Relaxed structures from a DFT study of As on Se's site in free-standing monolayer 2H-MoSe2

They can include metastable forms and reference structures, such as a clean host or a free molecule. Learned potentials proposed many of the starting structures, and made any amorphous part.

A slab (AsMo36Se71, charge -1), relaxed in rev-vdW-DF2:
108
Lattice="19.8217 0 0 -9.9108 17.1661 0 0 0 19" pbc="T T F"
Se 0 1.907 7.798
Se 3.309 1.898 7.813
Se 6.609 1.903 7.828
Se 9.911 1.905 7.833
Se 13.212 1.903 7.828
Se 16.512 1.898 7.814
Se -1.647 4.778 7.813
Se 1.646 4.778 7.814
Se 4.953 4.767 7.825
Se 8.258 4.766 7.833
Se 11.563 4.766 7.833
Se 14.868 4.767 7.826
Se -3.301 7.633 7.828
Se 0 7.638 7.824
Se 3.301 7.633 7.828
Se 6.605 7.63 7.833
Se 9.911 7.629 7.835
Se 13.216 7.63 7.833
Se -4.953 10.491 7.833
Se -1.651 10.494 7.831
Se 1.651 10.494 7.831
Se 4.953 10.491 7.833
Se 8.257 10.492 7.833
Se 11.564 10.492 7.833
Se -6.603 13.351 7.828
Se -3.3 13.35 7.831
Se 0 13.351 7.832
Se 3.3 13.351 7.831
Se 6.603 13.351 7.828
Se 9.911 13.354 7.826
Se -8.248 16.212 7.814
Se -4.949 16.208 7.824
Se -1.649 16.21 7.831
Se 1.649 16.21 7.831
Se 4.948 16.208 7.824
Se 8.247 16.211 7.814
Mo 0 0.012 9.472
Mo -1.641 2.855 9.472
Mo 1.641 2.855 9.472
Mo 4.953 2.857 9.492
Mo 8.258 2.857 9.504
Mo 11.564 2.857 9.504
Mo 14.868 2.857 9.493
Mo -3.299 5.722 9.492
Mo -0.001 5.731 9.491
Mo 3.299 5.722 9.493
Mo 6.603 5.72 9.502
Mo 9.911 5.72 9.505
Mo 13.217 5.72 9.502
Mo -4.952 8.584 9.504
Mo -1.65 8.587 9.501
Mo 1.649 8.587 9.501
Mo 4.952 8.584 9.504
Mo 8.258 8.584 9.505
Mo 11.564 8.584 9.505
Mo -6.605 11.446 9.504
Mo -3.301 11.445 9.505
Mo 0 11.446 9.505
Mo 3.302 11.445 9.505
Mo 6.605 11.446 9.504
Mo 9.91 11.448 9.502
Mo -8.256 14.309 9.492
Mo -4.951 14.305 9.501
Mo -1.65 14.304 9.505
Mo 1.65 14.304 9.505
Mo 4.951 14.305 9.501
Mo 8.257 14.309 9.493
Mo -6.6 17.162 9.491
Mo -3.302 17.162 9.5
Mo 0 17.163 9.505
Mo 3.301 17.162 9.501
Mo 6.6 17.162 9.491
As -0.001 1.907 11.202
Se 3.279 1.907 11.158
Se 6.598 1.905 11.171
Se 9.911 1.906 11.176
Se 13.224 1.905 11.171
Se 16.543 1.907 11.158
Se -1.639 4.748 11.158
Se 1.638 4.748 11.158
Se 4.944 4.762 11.166
Se 8.255 4.766 11.174
Se 11.566 4.766 11.174
Se 14.878 4.762 11.166
Se -3.297 7.622 11.171
Se 0 7.627 11.171
Se 3.297 7.622 11.171
Se 6.603 7.627 11.174
Se 9.911 7.629 11.176
Se 13.218 7.627 11.174
Se -4.954 10.491 11.176
Se -1.651 10.49 11.176
Se 1.651 10.49 11.176
Se 4.954 10.491 11.176
Se 8.259 10.495 11.175
Se 11.562 10.495 11.174
Se -6.61 13.36 11.171
Se -3.304 13.352 11.176
Se 0 13.351 11.178
Se 3.304 13.353 11.177
Se 6.61 13.36 11.171
Se 9.911 13.365 11.166
Se -8.271 16.235 11.157
Se -4.958 16.214 11.171
Se -1.653 16.212 11.176
Se 1.652 16.212 11.176
Se 4.958 16.213 11.171
Se 8.271 16.234 11.158
